Relaxed structures from a DFT study of B on Si's site next to C on O's site in SiO2 (P3221)

They can include metastable forms, forms that only their symmetry keeps from distorting, and reference structures, such as a clean host or a free molecule. Many lattices were held, and may come from another functional. Learned potentials proposed many of the starting structures, and made any amorphous part.

A supercell with the defect (1 B, 1 C, 95 O and 47 Si atoms, charge -1, net moment 2 μB), relaxed in HSE06:
144
Lattice="-12.2981 4.2602 0 -2.4596 -12.7805 0 7.3788 4.2602 10.8321" pbc="T T T"
Si -6.088 -10.512 0.006
Si -8.557 -6.262 0.006
Si -3.584 -6.324 0.001
Si -6.075 -2.008 0.004
Si -1.165 -1.997 0.014
O -11.94 -6.057 0.434
O -7.082 -6.03 0.62
O -9.556 -1.757 0.643
O -4.679 -10.24 0.704
O -2.168 -5.994 0.695
O -4.63 -1.744 0.659
O -12.009 2.491 0.658
O -7.104 2.529 0.654
C -2.013 -10.964 1.025
O -4.628 -6.784 1.146
O -4.665 1.736 1.125
O -9.545 1.761 1.148
O -9.535 -6.736 1.189
O -12.007 -2.505 1.164
O -7.094 -2.486 1.158
O -2.17 -2.486 1.176
Si -11.068 -6.479 1.684
Si -3.599 -10.772 1.801
Si -6.083 -6.532 1.78
Si -1.156 -6.53 1.828
Si -8.552 -2.257 1.801
Si -3.626 -2.254 1.814
Si -10.989 2.008 1.808
Si -6.098 2.002 1.796
O -6.617 -7.9 2.437
O -11.541 -7.845 2.425
O -9.059 -3.64 2.442
O -4.142 -3.65 2.426
O -6.625 0.62 2.434
O -1.717 0.626 2.442
O -1.703 -7.886 2.488
O -11.489 0.621 2.456
O -6.007 -5.412 2.941
O -11.005 -5.342 2.86
O -3.584 -9.674 3.014
O -1.05 -5.412 2.988
O -3.564 -1.154 2.989
O -8.481 -1.142 2.966
O 1.389 -1.136 2.967
O -5.996 3.1 2.973
Si -7.523 -8.534 3.609
Si -2.636 -8.537 3.631
Si -10.034 -4.276 3.562
Si -5.073 -4.273 3.586
Si -0.121 -4.263 3.617
Si -7.537 -0.008 3.607
Si -2.622 0 3.608
Si -9.971 4.281 3.588
O -6.007 -3.13 4.222
O -1.065 -3.121 4.242
O -8.455 -7.417 4.288
O -3.571 -7.405 4.3
O -10.908 -3.111 4.258
O -8.466 1.126 4.266
O -3.568 1.116 4.276
O 1.38 1.118 4.291
O -9.115 -4.937 4.715
O -4.136 -4.888 4.744
O -6.588 -0.636 4.748
O -9.015 3.641 4.728
O -1.68 -9.15 4.783
O 0.815 -4.872 4.782
O -1.672 -0.621 4.756
O -4.107 3.632 4.751
Si -8.554 -6.269 5.413
Si -3.639 -6.257 5.428
Si 1.32 -6.261 5.426
Si -6.076 -2.021 5.394
Si -1.157 -2.001 5.399
Si -8.53 2.265 5.408
Si -3.612 2.254 5.416
Si 1.302 2.255 5.427
O -4.625 -1.788 6.042
O -7.112 -5.979 6.07
O -2.18 -6.016 6.063
O -9.544 -1.756 6.11
O 0.292 -1.753 6.051
O -7.081 2.483 6.07
O -2.153 2.487 6.054
O 2.755 2.508 6.075
O -7.092 -2.538 6.527
O -2.162 -2.511 6.545
O 0.284 -6.758 6.56
O -4.655 -6.705 6.596
O 2.745 -2.473 6.56
O -4.615 1.788 6.585
O 0.305 1.766 6.598
O -7.089 6.024 6.587
Si -1.165 -6.51 7.213
Si -8.506 -2.267 7.246
Si -3.614 -2.274 7.207
Si 1.293 -2.25 7.211
Si -6.074 1.992 7.237
Si -1.157 2.005 7.227
Si 3.758 2.011 7.235
Si -6.104 -6.438 7.251
O -4.09 -3.664 7.85
O -1.675 -7.89 7.865
O -9.048 -3.656 7.861
O 0.775 -3.624 7.868
O -6.557 0.611 7.882
O -1.664 0.634 7.885
O 3.243 0.629 7.878
O -4.152 4.955 7.901
O -3.526 -1.124 8.327
O -1.089 -5.39 8.367
O 3.927 -5.436 8.41
O -6.034 -5.305 8.388
O 1.36 -1.127 8.365
O -6.005 3.143 8.368
O -1.099 3.144 8.369
O 3.83 3.129 8.394
Si 2.319 -8.512 9.032
Si -5.079 -4.159 9.047
Si -0.164 -4.249 9.025
Si -2.619 -0.004 9.025
Si 2.324 -0.026 9.03
Si -5.079 4.277 9.033
Si -0.15 4.267 9.022
Si -7.37 -0.1 9.104
O -5.923 -2.963 9.627
O 1.393 -7.362 9.668
O 3.951 -3.222 9.739
O -1.107 -3.119 9.67
O -3.546 1.146 9.661
O 1.403 1.104 9.712
O -6.031 5.391 9.699
O -1.072 5.404 9.681
O 3.268 -0.704 10.141
O -4.154 -4.873 10.174
O 0.759 -4.878 10.184
O -6.382 -0.691 10.185
O -1.679 -0.62 10.18
O -4.146 3.635 10.183
O 0.789 3.617 10.16
O 5.695 3.637 10.196
B -5.916 -1.982 10.723
Si -3.633 2.251 10.828
Si -1.172 6.544 10.821
